Relaxed structures from a DFT study of gaseous AlMe2(SH); name: dimethyl(sulfanyl)aluminium

They can include metastable forms and fragments. An ion may have rearranged or come apart. Learned potentials proposed many of the starting structures.

The neutral form of AlMe2(SH) (1 Al, 2 C, 7 H and 1 S atoms, singlet), relaxed in ωB97X-D3(BJ):
11
pbc="F F F"
Al 0.111 0.295 0.197
C 0.505 -0.446 -1.563
H -0.311 -1.072 -1.937
H 1.4 -1.077 -1.518
H 0.702 0.333 -2.304
C -1.178 -0.451 1.45
H -1.195 0.084 2.403
H -2.19 -0.421 1.033
H -0.959 -1.504 1.66
S 1.205 2.072 0.856
H 1.91 2.188 -0.277

The cation of AlMe2(SH) (1 Al, 2 C, 7 H and 1 S atoms, charge +1, doublet), relaxed in ωB97X-D3(BJ):
11
pbc="F F F"
Al -0.103 0.021 -0.053
C 0.629 -0.576 -1.725
H 0.122 -0.1 -2.57
H 0.511 -1.659 -1.824
H 1.695 -0.342 -1.808
C -0.993 -0.454 1.581
H -0.399 -0.186 2.46
H -1.957 0.058 1.668
H -1.177 -1.532 1.611
S 0.234 2.412 0.026
H 1.438 2.357 0.634

The anion of AlMe2(SH) (1 Al, 2 C, 7 H and 1 S atoms, charge -1, doublet), relaxed in ωB97X-D3(BJ):
11
pbc="F F F"
Al 0.594 -0.117 0.462
C 0.513 -0.587 -1.489
H 0.281 -1.649 -1.642
H 1.455 -0.377 -2.008
H -0.274 0.006 -1.978
C -1.171 -0.355 1.385
H -1.135 -0.052 2.438
H -1.937 0.259 0.89
H -1.51 -1.398 1.353
S 1.035 2.147 0.663
H 2.151 2.124 -0.075
